Relaxed structures from a DFT study of the Lomer edge dislocation in GaP (F-43m)

They can include metastable forms and reference structures, such as a clean host or a free molecule. Learned potentials proposed many of the starting structures, and made any amorphous part.

A clean dipole's atoms and cell (140 Ga and 140 P atoms), relaxed in r2SCAN:
280
Lattice="19.1433 -19.3605 -1.9294 19.1434 19.3605 1.9258 0 0 7.7104" pbc="T T T"
Ga 19.17 -17.303 -0.002
P 17.366 -15.869 -0.002
P 21.185 -15.921 -0.002
Ga 19.657 -11.773 -0.002
Ga 23.493 -11.807 -0.002
Ga 15.909 -11.671 -0.001
Ga 12.147 -11.506 -0.001
P 25.493 -10.459 -0.002
P 21.594 -10.39 -0.002
P 10.208 -10.255 -0.001
P 14.078 -10.261 -0.001
P 17.821 -10.338 -0.001
Ga 8.296 -6.414 0
Ga 12.12 -6.414 -0.001
Ga 15.872 -6.31 -0.001
Ga 19.593 -6.222 -0.002
Ga 23.45 -6.21 -0.002
Ga 27.38 -6.129 -0.003
Ga 31.324 -6.129 -0.003
P 10.208 -5.16 -0.001
P 6.46 -5.024 -0.001
P 13.956 -5.024 -0.001
P 17.658 -4.841 -0.002
P 21.469 -4.829 -0.002
P 25.356 -4.772 -0.002
P 33.348 -4.773 -0.003
P 29.352 -4.658 -0.003
Ga 8.997 -1.189 -0.001
Ga 11.419 -1.19 0
Ga 5.325 -0.792 0
Ga 15.091 -0.791 -0.001
Ga 1.47 -0.716 0
Ga 18.946 -0.716 -0.002
Ga 22.831 -0.671 -0.002
Ga 35.872 -0.671 -0.003
Ga 26.782 -0.577 -0.002
Ga 31.921 -0.576 -0.003
P 18.789 -18.649 1.926
Ga 21.397 -14.554 1.926
Ga 17.584 -14.509 1.926
P 23.407 -13.203 1.925
P 19.544 -13.141 1.926
P 15.837 -12.996 1.926
Ga 10.208 -8.964 1.927
Ga 14.069 -8.968 1.926
Ga 17.824 -8.998 1.926
Ga 21.599 -9 1.925
Ga 25.485 -9.027 1.925
P 8.274 -7.704 1.927
P 12.142 -7.704 1.927
P 15.948 -7.626 1.926
P 19.691 -7.592 1.926
P 23.531 -7.615 1.925
P 27.418 -7.566 1.925
Ga 10.208 -3.881 1.927
Ga 6.578 -3.716 1.927
Ga 13.838 -3.716 1.927
Ga 17.465 -3.484 1.926
Ga 21.286 -3.454 1.926
Ga 25.224 -3.374 1.925
Ga 33.48 -3.374 1.925
Ga 29.352 -3.226 1.925
P 8.452 -2.428 1.927
P 11.964 -2.428 1.927
P 4.919 -2.129 1.927
P 15.497 -2.129 1.926
P 19.285 -2.066 1.926
P 23.145 -2.034 1.926
P 35.559 -2.034 1.924
P 27.153 -1.929 1.925
P 31.551 -1.929 1.925
Ga 7.859 1.831 1.927
Ga 12.557 1.831 1.927
Ga 3.886 2.011 1.928
Ga 16.53 2.011 1.926
Ga 20.39 2.058 1.926
Ga 24.176 2.117 1.926
Ga 34.528 2.118 1.924
Ga 27.702 2.574 1.925
Ga 31.002 2.574 1.925
P 10.208 2.983 1.927
P 5.99 3.329 1.927
P 14.426 3.329 1.927
P 18.375 3.439 1.926
P 22.194 3.491 1.926
P 25.759 3.77 1.925
P 32.945 3.77 1.925
P 29.352 4.12 1.925
Ga 8.269 7.413 1.927
Ga 12.148 7.413 1.927
Ga 16.067 7.553 1.926
Ga 19.904 7.587 1.926
Ga 23.651 7.69 1.925
Ga 27.413 7.854 1.925
P 10.208 8.88 1.927
P 14.067 8.901 1.927
P 17.966 8.97 1.926
P 21.739 9.023 1.925
P 25.482 9.099 1.925
Ga 16.11 13.15 1.927
Ga 19.967 13.138 1.926
Ga 23.688 13.05 1.925
P 18.09 14.532 1.926
P 21.901 14.519 1.926
Ga 19.17 -17.303 3.854
P 17.366 -15.869 3.853
P 21.185 -15.921 3.853
Ga 19.657 -11.773 3.853
Ga 23.493 -11.807 3.853
Ga 15.909 -11.671 3.854
Ga 12.147 -11.506 3.854
P 25.493 -10.459 3.853
P 21.594 -10.39 3.853
P 10.208 -10.255 3.854
P 14.078 -10.261 3.854
P 17.821 -10.338 3.854
Ga 8.296 -6.414 3.855
Ga 12.12 -6.414 3.854
Ga 15.872 -6.31 3.854
Ga 19.593 -6.223 3.853
Ga 23.45 -6.21 3.853
Ga 27.38 -6.129 3.853
Ga 31.324 -6.129 3.853
P 10.208 -5.16 3.854
P 6.46 -5.024 3.855
P 13.956 -5.024 3.854
P 17.658 -4.841 3.854
P 21.469 -4.829 3.853
P 25.356 -4.772 3.853
P 33.348 -4.773 3.853
P 29.352 -4.658 3.853
Ga 8.998 -1.189 3.854
Ga 11.419 -1.19 3.855
Ga 5.325 -0.791 3.855
Ga 15.091 -0.791 3.854
Ga 1.47 -0.716 3.855
Ga 18.946 -0.715 3.854
Ga 22.831 -0.671 3.853
Ga 35.872 -0.671 3.852
Ga 26.782 -0.577 3.853
Ga 31.921 -0.576 3.852
P 7.426 0.514 3.855
P 12.99 0.514 3.854
P 3.52 0.665 3.855
P 16.896 0.665 3.853
P 20.771 0.712 3.853
P 24.657 0.784 3.853
P 34.046 0.784 3.852
P 28.232 1.293 3.853
P 30.472 1.293 3.853
Ga 10.208 4.449 3.854
Ga 6.152 4.712 3.855
Ga 14.265 4.712 3.854
Ga 18.163 4.806 3.854
Ga 21.976 4.851 3.853
Ga 25.66 5.092 3.853
Ga 33.043 5.092 3.852
Ga 29.352 5.367 3.853
P 8.248 5.968 3.854
P 12.168 5.968 3.854
P 16.153 6.157 3.854
P 20.016 6.219 3.854
P 23.723 6.365 3.853
P 27.419 6.571 3.853
P 31.285 6.572 3.852
Ga 10.208 10.324 3.854
Ga 14.075 10.333 3.854
Ga 17.962 10.36 3.854
Ga 21.736 10.363 3.853
Ga 25.491 10.393 3.853
P 16.029 11.746 3.854
P 23.612 11.735 3.853
P 12.142 11.795 3.854
P 19.869 11.769 3.854
Ga 18.274 15.907 3.854
Ga 22.094 15.876 3.853
P 20.275 17.295 3.853
P 18.789 -18.649 5.781
Ga 21.397 -14.554 5.781
Ga 17.584 -14.509 5.781
P 23.407 -13.203 5.781
P 19.544 -13.141 5.781
P 15.837 -12.996 5.782
Ga 10.208 -8.964 5.782
Ga 14.069 -8.968 5.782
Ga 17.824 -8.998 5.781
Ga 21.599 -9 5.781
Ga 25.485 -9.027 5.78
P 8.274 -7.704 5.782
P 12.142 -7.704 5.782
P 15.948 -7.626 5.782
P 19.691 -7.592 5.781
P 23.531 -7.615 5.78
P 27.418 -7.566 5.78
Ga 10.208 -3.881 5.782
Ga 6.578 -3.716 5.782
Ga 13.838 -3.716 5.782
Ga 17.465 -3.484 5.781
Ga 21.286 -3.454 5.781
Ga 25.224 -3.374 5.78
Ga 33.48 -3.374 5.78
Ga 29.352 -3.226 5.78
P 8.452 -2.428 5.782
P 11.964 -2.428 5.782
P 4.919 -2.129 5.783
P 15.497 -2.129 5.781
P 19.285 -2.066 5.781
P 23.145 -2.034 5.781
P 35.559 -2.034 5.78
P 27.153 -1.929 5.78
P 31.551 -1.929 5.78
Ga 7.859 1.831 5.782
Ga 12.557 1.831 5.782
Ga 3.886 2.011 5.783
Ga 16.53 2.011 5.781
Ga 20.39 2.058 5.781
Ga 24.176 2.117 5.781
Ga 34.528 2.118 5.779
Ga 27.702 2.574 5.78
Ga 31.002 2.574 5.78
P 10.208 2.983 5.782
P 5.99 3.329 5.782
P 14.426 3.329 5.782
P 18.375 3.439 5.781
P 22.194 3.491 5.781
P 25.759 3.77 5.78
P 32.945 3.77 5.78
P 29.352 4.12 5.78
Ga 8.269 7.413 5.782
Ga 12.148 7.413 5.782
Ga 16.067 7.553 5.782
Ga 19.904 7.587 5.781
Ga 23.651 7.69 5.781
Ga 27.413 7.854 5.78
P 10.208 8.88 5.782
P 14.067 8.901 5.782
P 17.966 8.97 5.782
P 21.739 9.023 5.781
P 25.482 9.099 5.781
Ga 16.11 13.15 5.782
Ga 19.967 13.138 5.781
Ga 23.688 13.05 5.781
P 18.09 14.532 5.781
P 21.901 14.519 5.781
P 7.426 0.514 7.71
P 12.99 0.514 7.709
P 3.52 0.665 7.71
P 16.896 0.665 7.709
P 20.771 0.712 7.709
P 24.658 0.784 7.709
P 34.046 0.784 7.707
P 28.232 1.293 7.708
P 30.472 1.293 7.708
Ga 10.208 4.449 7.71
Ga 6.152 4.712 7.71
Ga 14.265 4.712 7.709
Ga 18.163 4.806 7.709
Ga 21.976 4.851 7.709
Ga 25.66 5.092 7.708
Ga 33.043 5.092 7.708
Ga 29.352 5.367 7.708
P 8.248 5.968 7.71
P 12.168 5.968 7.709
P 16.153 6.157 7.709
P 20.016 6.219 7.709
P 23.723 6.365 7.708
P 27.419 6.571 7.708
P 31.285 6.571 7.708
Ga 10.208 10.324 7.71
Ga 14.075 10.333 7.709
Ga 17.962 10.36 7.709
Ga 21.736 10.363 7.708
Ga 25.491 10.393 7.708
P 16.029 11.746 7.709
P 23.612 11.735 7.708
P 12.142 11.795 7.709
P 19.869 11.769 7.709
Ga 18.274 15.907 7.709
Ga 22.094 15.876 7.709
P 20.274 17.295 7.709

A clean dipole's atoms and cell (140 Ga and 140 P atoms, net moment 1 μB), relaxed in r2SCAN:
280
Lattice="19.6134 -19.2921 -1.7893 18.8626 19.2921 1.92 0 0 7.7104" pbc="T T T"
Ga 8.808 -7.756 0.043
P 7.001 -6.305 0.037
Ga 8.985 -2.366 0.043
Ga 5.439 -2.136 0.026
P 7.366 -0.753 0.011
P 3.664 -0.681 0.023
Ga 16.421 -13.101 0.125
Ga 20.256 -13.065 0.142
P 14.539 -11.737 0.095
P 18.348 -11.722 0.121
P 22.21 -11.658 0.146
Ga 12.654 -7.796 0.069
Ga 16.44 -7.735 0.097
Ga 20.283 -7.601 0.112
P 10.735 -6.511 0.058
P 14.508 -6.424 0.084
P 18.295 -6.326 0.096
P 22.133 -6.133 0.101
Ga 12.401 -2.591 0.051
Ga 16.095 -2.432 0.1
Ga 19.63 -2.128 0.074
Ga 23.476 -1.878 0.055
P 14.165 -1.147 0.148
P 17.614 -0.737 0.073
P 21.311 -0.597 0.06
Ga 19.795 -18.61 0.159
P 17.973 -17.195 0.152
Ga 24.101 -13.06 0.157
P 26.091 -11.694 0.169
Ga 24.194 -7.381 0.162
Ga 28.086 -7.38 0.204
P 26.132 -5.891 0.204
Ga 36.398 -2.085 0.161
Ga 32.56 -2.024 0.189
P 34.582 -0.659 0.16
P 30.795 -0.535 0.172
P 30.078 -6.005 0.269
Ga 28.55 -1.512 0.494
Ga 27.63 0.738 1.405
P 11.134 0.013 1.811
Ga 24.254 0.969 1.814
P 26.036 2.421 1.799
Ga 10.702 -5.196 1.948
P 9.869 1.799 1.916
P 22.372 2.353 1.906
Ga 20.118 6.303 1.94
Ga 23.92 6.337 1.895
Ga 27.708 6.372 1.945
P 22.005 7.678 1.926
P 25.796 7.688 1.942
Ga 20.156 11.714 1.946
Ga 23.932 11.678 1.947
P 22.094 13.091 1.948
Ga 20.576 17.199 1.944
P 18.761 18.618 1.941
Ga 10.749 -10.355 1.981
Ga 14.567 -10.424 2.024
Ga 18.402 -10.375 2.045
P 12.675 -9.074 2.004
P 16.468 -9.064 2.023
P 20.305 -8.967 2.041
Ga 14.423 -5.119 2.011
Ga 7.051 -4.973 1.961
Ga 18.203 -5.009 2.033
Ga 22.027 -4.748 2.023
P 12.511 -3.809 2.021
P 8.977 -3.671 1.976
P 16.237 -3.712 2.037
P 5.299 -3.48 1.965
P 19.934 -3.477 2.009
P 23.846 -3.257 2.002
Ga 13.519 0.147 2.003
Ga 7.747 0.536 1.963
Ga 17.058 0.591 1.988
Ga 3.977 0.667 1.956
Ga 20.785 0.716 1.979
P 14.926 1.949 1.991
P 5.982 2.046 1.964
P 2.154 2.095 1.95
P 18.761 2.118 1.982
P 29.393 2.264 2.013
Ga 12.307 5.98 1.969
Ga 8.38 6.124 1.958
Ga 16.278 6.172 1.977
Ga 31.476 6.231 2.006
P 10.377 7.482 1.977
P 14.243 7.454 1.981
P 18.159 7.61 1.957
P 29.632 7.647 1.972
Ga 16.289 11.686 1.965
Ga 12.372 11.789 2.01
P 14.407 13.096 1.976
P 18.263 13.072 1.952
Ga 18.167 -15.835 2.075
Ga 21.983 -15.828 2.085
P 16.318 -14.44 2.057
P 20.123 -14.43 2.073
P 23.976 -14.442 2.089
Ga 22.272 -10.265 2.072
Ga 26.127 -10.257 2.098
P 24.205 -8.819 2.087
P 28.08 -8.844 2.126
Ga 26.086 -4.417 2.143
P 32.29 -3.381 2.125
Ga 34.877 0.693 2.083
Ga 31.152 0.803 2.081
P 33.097 2.146 2.071
Ga 30.125 -4.558 2.217
P 28.212 -3.001 2.352
P 24.925 -0.17 3.734
Ga 25.919 3.712 3.741
Ga 22.157 3.641 3.836
P 23.997 5.035 3.814
Ga 12.636 -7.769 3.924
Ga 8.823 -7.732 3.896
Ga 16.445 -7.745 3.949
P 10.73 -6.448 3.912
P 14.519 -6.43 3.933
P 6.996 -6.301 3.888
Ga 11.946 -2.524 3.933
Ga 9.447 -2.363 3.892
Ga 15.877 -2.4 3.946
Ga 5.625 -2.127 3.89
Ga 19.552 -2.125 3.926
Ga 23.443 -1.882 3.909
P 13.828 -1.163 3.928
P 7.686 -0.815 3.904
P 17.473 -0.757 3.914
P 3.787 -0.703 3.882
P 21.252 -0.604 3.913
Ga 14.516 3.319 3.893
Ga 6.227 3.418 3.89
Ga 18.441 3.472 3.899
Ga 29.503 3.591 3.938
P 12.328 4.499 3.896
P 8.319 4.679 3.876
P 16.385 4.778 3.907
P 31.426 4.911 3.937
P 20.215 4.974 3.868
P 27.746 5.092 3.871
Ga 10.382 8.941 3.909
Ga 14.25 8.893 3.908
Ga 18.156 8.974 3.884
Ga 21.989 9.005 3.858
Ga 25.769 8.978 3.875
P 16.209 10.297 3.892
P 27.694 10.254 3.895
P 12.336 10.351 3.931
P 20.084 10.356 3.871
P 23.896 10.354 3.872
Ga 18.407 14.44 3.881
Ga 22.217 14.44 3.881
Ga 14.534 14.477 3.903
P 16.556 15.843 3.882
P 20.378 15.839 3.876
Ga 19.804 -18.609 4.013
P 17.979 -17.195 4.004
Ga 16.424 -13.103 3.981
Ga 20.255 -13.063 4
Ga 24.097 -13.056 4.016
P 14.542 -11.742 3.951
P 18.347 -11.72 3.978
P 22.207 -11.653 4.004
P 26.091 -11.693 4.023
Ga 20.294 -7.612 3.968
Ga 24.197 -7.383 4.017
P 18.308 -6.344 3.954
P 22.139 -6.137 3.957
Ga 36.423 -2.084 4.017
Ga 32.569 -2.023 4.044
P 34.599 -0.661 4.015
P 30.802 -0.536 4.027
Ga 10.218 3.142 3.957
Ga 33.247 3.485 3.99
Ga 28.086 -7.381 4.059
P 30.078 -6.007 4.125
P 26.134 -5.894 4.06
Ga 28.553 -1.511 4.343
Ga 27.632 0.744 5.251
P 26.035 2.423 5.648
Ga 24.254 0.971 5.67
Ga 10.749 -10.354 5.834
P 12.675 -9.074 5.846
Ga 7.049 -4.979 5.818
P 12.516 -3.833 5.825
P 8.965 -3.677 5.822
P 5.294 -3.487 5.805
Ga 7.912 0.607 5.811
Ga 17.104 0.571 5.849
Ga 4.008 0.67 5.804
Ga 20.792 0.715 5.836
P 10.107 1.65 5.814
P 6.038 2.024 5.8
P 14.929 1.991 5.846
P 2.172 2.09 5.798
P 18.771 2.127 5.833
P 22.373 2.356 5.761
Ga 12.319 5.982 5.826
Ga 8.377 6.119 5.805
Ga 16.278 6.171 5.833
Ga 20.118 6.303 5.797
Ga 23.918 6.334 5.753
Ga 27.708 6.37 5.801
P 10.378 7.477 5.831
P 14.248 7.458 5.835
P 18.158 7.61 5.812
P 29.631 7.644 5.828
P 22.004 7.678 5.783
P 25.794 7.683 5.799
Ga 16.285 11.683 5.82
Ga 20.15 11.708 5.8
Ga 23.931 11.677 5.8
P 14.405 13.095 5.831
P 18.258 13.068 5.806
P 22.085 13.081 5.801
Ga 20.642 17.2 5.801
P 18.808 18.612 5.798
Ga 18.17 -15.838 5.93
Ga 21.989 -15.836 5.938
P 23.984 -14.453 5.941
P 16.321 -14.442 5.913
P 20.128 -14.435 5.927
Ga 14.567 -10.424 5.873
Ga 18.399 -10.373 5.903
Ga 22.271 -10.263 5.931
P 16.465 -9.061 5.883
P 20.304 -8.967 5.901
P 24.206 -8.82 5.944
Ga 10.692 -5.199 5.876
Ga 14.431 -5.131 5.858
Ga 18.197 -5.002 5.867
Ga 22.025 -4.747 5.873
P 16.23 -3.702 5.862
P 19.932 -3.475 5.855
P 23.843 -3.257 5.855
Ga 13.892 -0.003 5.894
Ga 34.881 0.693 5.938
Ga 31.153 0.802 5.936
P 33.099 2.146 5.925
P 29.394 2.263 5.869
Ga 31.476 6.23 5.862
Ga 12.372 11.788 5.866
Ga 26.129 -10.258 5.954
P 28.08 -8.844 5.981
Ga 26.086 -4.415 5.994
P 32.289 -3.38 5.979
Ga 30.123 -4.556 6.071
P 28.21 -2.996 6.206
P 10.812 -0.875 7.61
P 24.954 -0.16 7.586
Ga 10.197 3.171 7.618
Ga 25.92 3.707 7.598
Ga 6.235 3.399 7.728
Ga 22.155 3.639 7.693
P 8.308 4.692 7.739
P 20.211 4.971 7.723
P 23.997 5.03 7.672
P 27.745 5.091 7.727
Ga 18.156 8.975 7.74
Ga 21.99 9.007 7.713
Ga 25.77 8.98 7.724
P 16.209 10.297 7.749
P 27.695 10.256 7.739
P 20.084 10.357 7.729
P 23.898 10.357 7.728
Ga 18.405 14.44 7.731
Ga 22.212 14.438 7.723
P 16.554 15.843 7.735
P 20.375 15.838 7.726
Ga 14.512 3.32 7.789
Ga 18.438 3.467 7.763
Ga 33.248 3.484 7.845
Ga 29.504 3.592 7.794
P 12.325 4.503 7.752
P 16.383 4.777 7.764
P 31.428 4.911 7.792
Ga 10.382 8.94 7.762
Ga 14.25 8.892 7.767
P 12.336 10.351 7.786
Ga 14.533 14.477 7.756

A clean dipole's atoms and cell (140 Ga and 140 P atoms), relaxed in r2SCAN:
280
Lattice="19.7083 -19.391 -1.8962 18.5819 19.391 1.9203 0 0 7.7104" pbc="T T T"
Ga 19.459 -18.713 0.04
P 21.465 -17.335 0.037
Ga 16.062 -13.234 0.037
Ga 19.89 -13.206 0.036
Ga 23.739 -13.186 0.034
P 14.237 -11.806 0.037
P 17.994 -11.847 0.036
P 21.836 -11.789 0.033
P 25.707 -11.785 0.036
Ga 12.384 -7.763 0.037
Ga 16.124 -7.772 0.036
Ga 8.551 -7.716 0.035
Ga 19.913 -7.653 0.032
Ga 27.721 -7.564 0.025
Ga 23.783 -7.514 0.023
P 10.468 -6.488 0.039
P 14.241 -6.418 0.038
P 6.723 -6.294 0.033
P 17.958 -6.332 0.034
P 29.752 -6.26 0.026
P 21.777 -6.178 0.029
P 25.742 -6.084 0.025
Ga 9.234 -2.43 0.045
Ga 15.565 -2.419 0.027
Ga 5.373 -2.102 0.015
Ga 19.189 -2.117 0.032
Ga 32.015 -2.054 0.031
Ga 35.89 -2.078 0.034
Ga 23.017 -1.953 0.025
P 13.576 -1.219 0.016
P 7.451 -0.83 0.001
P 17.163 -0.757 0.037
P 3.483 -0.701 0.01
P 30.114 -0.652 0.035
P 34.002 -0.69 0.031
P 20.934 -0.616 0.025
P 24.352 -0.051 0.014
Ga 11.7 -2.607 0.069
Ga 28.155 -2.041 0.094
P 11.399 1.226 0.915
P 9.554 1.95 1.819
Ga 25.726 -10.356 1.949
P 5.056 -3.448 1.947
Ga 13.204 0.079 1.901
Ga 7.541 0.53 1.925
Ga 3.647 0.669 1.935
P 5.683 2.007 1.926
Ga 11.938 6.007 1.911
Ga 15.894 6.149 1.942
Ga 7.923 6.172 1.938
P 9.958 7.474 1.925
P 13.872 7.457 1.932
P 17.716 7.663 1.945
P 21.534 7.753 1.95
Ga 11.961 11.704 1.923
Ga 15.811 11.754 1.932
Ga 19.65 11.826 1.942
Ga 23.385 11.819 1.949
P 13.901 13.144 1.928
P 17.744 13.178 1.934
P 21.552 13.236 1.942
Ga 20.054 17.33 1.933
P 18.166 18.704 1.929
Ga 17.798 -15.976 1.965
Ga 21.656 -15.965 1.964
P 15.931 -14.598 1.965
P 19.768 -14.583 1.964
P 23.656 -14.586 1.957
Ga 14.269 -10.47 1.964
Ga 18.053 -10.475 1.962
Ga 21.883 -10.387 1.957
Ga 10.507 -10.29 1.96
P 12.436 -9.06 1.961
P 16.165 -9.115 1.963
P 19.948 -9.042 1.957
P 27.711 -8.995 1.95
P 23.803 -8.93 1.954
Ga 10.414 -5.211 1.972
Ga 14.112 -5.131 1.977
Ga 6.792 -4.974 1.965
Ga 17.822 -4.99 1.974
Ga 29.811 -4.868 1.955
Ga 21.65 -4.778 1.958
Ga 25.719 -4.649 1.955
P 12.223 -3.841 1.998
P 8.679 -3.702 1.972
P 15.876 -3.661 1.986
P 19.579 -3.47 1.962
P 27.891 -3.454 1.955
P 31.802 -3.444 1.958
P 23.516 -3.291 1.956
Ga 16.774 0.594 1.965
Ga 20.566 0.74 1.954
Ga 30.173 0.725 1.956
Ga 34.131 0.68 1.958
Ga 24.207 1.185 1.956
P 14.672 1.89 1.962
P 18.516 2.111 1.952
P 32.224 2.086 1.957
P 36.148 2.053 1.958
P 22.172 2.416 1.954
P 28.355 2.439 1.955
P 26.068 2.636 1.955
Ga 30.879 6.305 1.957
Ga 19.673 6.364 1.95
Ga 23.466 6.438 1.952
Ga 27.176 6.624 1.955
P 29.12 7.807 1.956
P 25.25 7.868 1.954
Ga 28.152 -2.04 3.815
Ga 9.939 3.282 3.82
P 12.035 4.536 3.841
P 7.92 4.702 3.835
Ga 9.951 8.921 3.843
Ga 19.454 -18.714 3.895
P 21.457 -17.334 3.893
Ga 16.063 -13.231 3.892
Ga 19.89 -13.204 3.89
Ga 23.74 -13.187 3.881
P 14.237 -11.804 3.892
P 17.995 -11.844 3.89
P 21.836 -11.787 3.885
P 25.706 -11.783 3.86
Ga 12.384 -7.774 3.893
Ga 16.13 -7.783 3.895
Ga 8.548 -7.722 3.892
Ga 19.925 -7.665 3.887
Ga 27.723 -7.565 3.879
Ga 23.786 -7.515 3.886
P 10.468 -6.5 3.894
P 14.246 -6.436 3.9
P 17.973 -6.355 3.887
P 6.723 -6.298 3.893
P 29.752 -6.26 3.884
P 21.781 -6.18 3.886
P 25.744 -6.085 3.883
Ga 11.64 -2.573 3.9
Ga 9.187 -2.418 3.893
Ga 15.444 -2.325 3.891
Ga 5.364 -2.097 3.875
Ga 19.165 -2.119 3.891
Ga 32.013 -2.055 3.884
Ga 35.888 -2.078 3.888
Ga 23.005 -1.953 3.885
P 13.396 -1.075 3.908
P 7.434 -0.809 3.878
P 3.477 -0.697 3.865
P 17.128 -0.749 3.896
P 30.112 -0.652 3.877
P 34.001 -0.69 3.886
P 20.914 -0.616 3.887
P 24.343 -0.053 3.897
Ga 14.224 3.236 3.877
Ga 5.852 3.387 3.852
Ga 32.553 3.435 3.886
Ga 18.098 3.451 3.877
Ga 21.76 3.725 3.857
Ga 28.856 3.766 3.879
Ga 25.543 3.895 3.899
P 16.042 4.759 3.875
P 19.812 5.018 3.871
P 30.824 4.96 3.884
P 23.577 5.119 3.884
P 27.24 5.38 3.89
Ga 13.859 8.88 3.856
Ga 17.7 9.033 3.873
Ga 21.495 9.099 3.875
Ga 25.221 9.155 3.881
P 11.926 10.297 3.852
P 15.753 10.361 3.862
P 27.155 10.38 3.882
P 19.592 10.453 3.87
P 23.343 10.499 3.878
Ga 14 14.54 3.856
Ga 17.869 14.557 3.861
Ga 21.685 14.597 3.868
P 15.98 15.938 3.857
P 19.817 15.969 3.861
Ga 26.457 -0.583 4.581
Ga 7.923 6.179 5.731
Ga 17.793 -15.976 5.82
Ga 21.642 -15.963 5.819
P 15.927 -14.598 5.818
P 19.758 -14.581 5.818
P 23.63 -14.577 5.815
Ga 14.27 -10.47 5.821
Ga 18.056 -10.477 5.82
Ga 21.887 -10.39 5.815
Ga 25.745 -10.381 5.805
Ga 10.508 -10.291 5.822
P 12.436 -9.06 5.824
P 16.167 -9.118 5.823
P 19.951 -9.043 5.818
P 27.717 -9.002 5.807
P 23.815 -8.946 5.81
Ga 10.421 -5.213 5.817
Ga 14.105 -5.117 5.817
Ga 6.801 -4.964 5.818
Ga 17.829 -4.995 5.802
Ga 29.806 -4.861 5.811
Ga 21.654 -4.778 5.812
Ga 25.762 -4.647 5.809
P 12.214 -3.822 5.821
P 8.696 -3.693 5.823
P 15.886 -3.666 5.787
P 5.056 -3.45 5.801
P 19.585 -3.472 5.814
P 27.911 -3.418 5.81
P 31.802 -3.441 5.813
P 23.527 -3.295 5.809
Ga 7.531 0.586 5.798
Ga 16.713 0.59 5.826
Ga 3.634 0.667 5.792
Ga 20.509 0.74 5.812
Ga 30.16 0.714 5.811
Ga 34.128 0.679 5.813
Ga 23.996 1.214 5.811
P 14.581 1.913 5.83
P 5.653 2.015 5.785
P 9.559 1.971 5.826
P 18.456 2.109 5.812
P 32.218 2.08 5.812
P 36.144 2.053 5.813
P 28.364 2.447 5.811
P 22.047 2.479 5.81
P 26.044 2.563 5.809
Ga 11.936 6.014 5.774
Ga 15.896 6.146 5.805
Ga 30.879 6.306 5.812
Ga 19.688 6.35 5.806
Ga 23.462 6.444 5.808
Ga 27.186 6.64 5.81
P 9.956 7.48 5.76
P 13.874 7.457 5.778
P 17.725 7.653 5.801
P 21.534 7.758 5.805
P 29.129 7.818 5.811
P 25.251 7.871 5.809
Ga 11.961 11.704 5.782
Ga 15.809 11.756 5.789
Ga 19.651 11.825 5.797
Ga 23.384 11.817 5.808
P 13.9 13.145 5.785
P 17.744 13.177 5.79
P 21.552 13.235 5.796
Ga 20.051 17.33 5.787
P 18.163 18.704 5.784
Ga 13.08 0.151 5.883
P 10.821 0.337 6.65
Ga 26.464 -0.579 7.037
Ga 5.816 3.4 7.709
Ga 32.55 3.435 7.737
Ga 9.72 3.478 7.688
Ga 18.078 3.455 7.74
Ga 28.854 3.766 7.742
Ga 25.54 3.894 7.721
P 11.949 4.579 7.692
P 7.79 4.838 7.684
P 16.005 4.751 7.734
P 19.801 5.017 7.742
P 30.822 4.961 7.739
P 23.572 5.118 7.732
P 27.237 5.38 7.73
Ga 9.954 8.905 7.7
Ga 13.857 8.873 7.71
Ga 17.701 9.034 7.724
Ga 21.494 9.098 7.733
Ga 25.221 9.155 7.737
P 11.925 10.29 7.707
P 15.751 10.357 7.715
P 27.155 10.379 7.741
P 19.592 10.454 7.726
P 23.342 10.496 7.735
Ga 14 14.543 7.712
Ga 17.87 14.558 7.716
Ga 21.685 14.595 7.723
P 15.982 15.939 7.713
P 19.819 15.97 7.716
Ga 14.138 3.243 7.759
Ga 21.752 3.724 7.762
